Relaxed surfaces of Ta4BeB3 (Amm2)

Miller indices refer to the conventional cell with roughly a = 6.4 Å, b = 3.3 Å, c = 8.8 Å. A slab's termination, or an adsorbate's site, needn't be the most stable one. Unless it was free, the lattice is the bulk crystal's, which may come from another functional.

A (001) slab (9 B, 3 Be and 12 Ta atoms), relaxed in r2SCAN with the first 8 atoms held:
24
Lattice="3.2876 0 0 0 6.4133 0 0 0 26.2667" pbc="T T F"
Ta 1.644 3.207 11.845
Ta 1.644 0 11.864
B 0 1.633 12.593
B 0 4.78 12.593
B 0 3.207 13.647
Be 0 0 13.691
Ta 1.644 1.638 14.422
Ta 1.644 4.775 14.422
Ta 0 0 7.465
Ta 0 3.207 7.57
B 1.644 1.641 8.201
B 1.644 4.773 8.201
Be 1.644 0 9.251
B 1.644 3.207 9.284
Ta 0 1.63 10.004
Ta 0 4.783 10.004
Ta 0 3.207 16.213
Ta 0 0 16.333
B 1.644 1.636 17.01
B 1.644 4.777 17.01
B 1.644 3.207 17.927
Be 1.644 0 18.228
Ta 0 1.78 18.756
Ta 0 4.633 18.756

A (211) slab (15 B, 5 Be and 20 Ta atoms), relaxed in r2SCAN with the first 16 atoms held:
40
Lattice="4.6924 0 0 2.3033 8.8914 0 0 0 24.6492" pbc="T T F"
Ta 3.543 2.493 10.331
Ta 4.676 6.943 10.326
B 3.65 0.071 10.495
B 4.801 4.56 10.536
Be 4.678 0.983 11.903
B 5.788 5.439 11.892
Ta 1.246 3.054 12.112
Ta 2.397 7.449 12.064
Ta 3.525 4.81 12.547
Ta 2.391 0.36 12.552
B 4.801 6.83 12.716
B 3.65 2.427 12.757
B 4.636 3.307 14.113
Be 5.829 7.742 14.124
Ta 4.786 0.921 14.333
Ta 5.938 5.317 14.285
Be 2.246 5.243 7.346
B 1.153 0.775 7.577
Ta 2.376 2.792 7.648
Ta 3.542 7.353 7.729
Ta 3.527 0.18 8.169
B 4.824 2.198 8.192
Ta 4.65 4.609 8.177
B 5.933 6.715 8.241
Be 1.132 3.103 9.684
B 2.247 7.568 9.687
Ta 1.253 0.679 9.883
Ta 2.387 5.188 9.857
Ta 2.381 2.684 14.737
Ta 3.544 7.119 14.769
B 3.661 4.705 14.942
B 2.493 0.297 14.953
B 3.486 1.186 16.464
Ta 4.794 3.19 16.452
Be 4.704 5.636 16.5
Ta 5.95 7.714 16.519
Ta 1.259 0.554 16.919
Ta 2.444 4.935 16.939
B 2.495 2.6 17.052
B 3.547 7.13 17.092

A (102) slab (9 B, 3 Be and 12 Ta atoms), relaxed in r2SCAN with the first 8 atoms held:
24
Lattice="3.2876 0 0 1.6438 7.7748 0 0 0 24.5379" pbc="T T F"
Ta 1.644 2.58 11.075
B 3.288 0.848 11.323
B 1.644 6.73 11.344
Ta 3.288 4.97 11.665
Ta 3.288 7.767 12.849
B 1.644 4.035 13.19
Be 1.644 6.003 13.172
Ta 3.288 2.314 13.462
Ta 3.288 0.079 7.505
B 3.288 4.259 7.847
B 3.288 6.247 7.849
Ta 1.644 2.493 8.017
Ta 1.644 5.283 9.127
B 3.288 1.547 9.521
Be 3.288 3.491 9.575
Ta 3.288 7.632 9.858
Ta 3.288 5.035 14.663
B 1.644 1.465 14.996
B 1.644 3.34 14.968
Ta 1.644 7.462 15.379
Ta 3.288 2.533 16.43
B 3.288 6.39 16.603
Be 1.644 0.631 16.993
Ta 1.644 4.824 16.985

A (104) slab (15 B, 5 Be and 20 Ta atoms), relaxed in r2SCAN with the first 16 atoms held:
40
Lattice="3.2876 0 0 1.6438 13.5588 0 0 0 24.8079" pbc="T T F"
Be 1.644 3.442 10.61
Ta 3.288 5.229 10.77
Ta 1.644 10.342 10.961
B 3.288 12.123 11.121
B 1.644 0.394 11.608
Ta 3.288 2.13 11.832
Ta 1.644 7.302 11.982
B 3.288 9.033 12.18
Be 3.288 10.934 12.689
Ta 1.644 12.72 12.849
Ta 1.644 4.275 13.04
B 3.288 6.056 13.2
B 3.288 7.886 13.687
Ta 1.644 9.621 13.911
Ta 1.644 1.235 14.061
B 3.288 2.966 14.259
B 1.644 12.651 7.748
Ta 1.644 0.677 7.751
Ta 3.288 5.892 7.968
B 1.644 7.432 8.165
Be 1.644 9.443 8.259
Ta 3.288 11.356 8.713
Ta 3.288 2.824 8.858
B 1.644 4.627 9.095
B 1.644 6.409 9.621
Ta 3.288 8.189 9.624
Ta 1.644 13.395 9.971
B 1.644 1.545 10.071
Be 3.288 4.873 14.808
Ta 1.644 6.663 14.892
Ta 3.288 11.78 15.237
B 3.288 0.03 15.302
B 3.288 1.808 15.676
Ta 1.644 3.534 16.008
B 1.644 10.468 16.131
Ta 3.288 8.768 16.16
Ta 1.644 0.673 16.909
Be 1.644 12.343 17.018
B 1.644 7.345 17.128
Ta 3.288 5.83 17.162

A (013) slab (15 B, 5 Be and 20 Ta atoms), relaxed in r2SCAN with the first 12 atoms held:
40
Lattice="6.4133 0 0 0 6.6057 0 0 0 24.4688" pbc="T T F"
B 3.207 4.948 10.424
Be 0 4.919 10.457
B 1.633 1.498 11.825
B 4.78 1.498 11.825
Ta 1.638 5.66 12.096
Ta 4.775 5.66 12.096
Ta 0 3.21 12.374
Ta 3.207 3.223 12.36
Be 0 0.768 12.644
B 3.207 0.797 12.611
B 1.633 3.952 14.012
B 4.78 3.952 14.012
B 1.674 3.216 7.648
B 4.739 3.216 7.648
Ta 1.654 0.736 7.774
Ta 4.759 0.736 7.774
Ta 0 4.917 7.976
Ta 3.207 4.924 8.03
B 3.207 2.487 8.139
Be 0 2.486 8.152
B 1.625 5.652 9.64
B 4.788 5.652 9.64
Ta 1.638 3.216 9.949
Ta 4.775 3.216 9.949
Ta 0 0.764 10.144
Ta 3.207 0.767 10.165
Ta 1.63 1.504 14.31
Ta 4.783 1.504 14.31
Ta 3.207 5.672 14.487
Ta 0 5.653 14.581
Be 0 3.22 14.825
B 3.207 3.241 14.776
B 1.654 6.42 16.249
B 4.759 6.42 16.249
Ta 1.677 3.938 16.436
Ta 4.736 3.938 16.436
Ta 0 1.587 16.725
Ta 3.207 1.553 16.657
B 3.207 5.699 16.769
Be 0 5.68 17.04

A (213) slab (18 B, 6 Be and 24 Ta atoms), relaxed in r2SCAN with the first 16 atoms held:
48
Lattice="6.6057 0 0 -1.6972 7.7633 0 0 0 24.64" pbc="T T F"
Ta 3.396 0.367 11.076
Ta -0.768 4.256 11.064
Be 5.838 0.215 11.299
B 1.657 4.115 11.272
B 5.108 2.026 11.542
B 0.956 5.858 11.509
Ta 3.4 5.701 11.73
Ta 0.946 1.877 11.769
Ta 3.383 3.024 12.871
Ta -0.756 6.897 12.883
B 5.809 2.882 13.079
Be 1.687 6.745 13.106
B 2.654 0.793 13.349
B 5.108 4.625 13.316
Ta 0.946 4.468 13.537
Ta 5.097 0.644 13.576
Be 4.155 2.69 7.561
Ta 1.658 2.862 7.571
Ta 4.186 6.717 7.578
B -0.082 6.613 7.832
B 1.022 0.504 7.954
B 3.476 4.48 7.984
Ta 3.367 0.397 8.189
Ta -0.753 4.387 8.235
Ta 5.851 1.585 9.193
Ta 1.686 5.486 9.19
Be 1.684 1.435 9.523
B 4.121 5.33 9.502
B 0.953 3.264 9.725
B 3.414 7.097 9.696
Ta 3.407 3.096 9.939
Ta -0.762 6.924 10.012
Ta 0.934 1.803 14.597
Ta 3.416 5.657 14.673
B 3.353 1.659 14.895
Be -0.747 5.517 14.93
B 2.652 3.404 15.125
B -1.519 7.343 15.102
Ta 5.11 3.258 15.418
Ta 0.941 7.203 15.466
Ta 5.088 0.57 16.39
Ta 0.966 4.382 16.431
B 0.791 0.475 16.616
B 0.233 2.149 16.771
Be 3.326 4.316 16.818
B 2.669 6.125 16.824
Ta 2.521 1.982 17.028
Ta 5.021 6.049 17.088
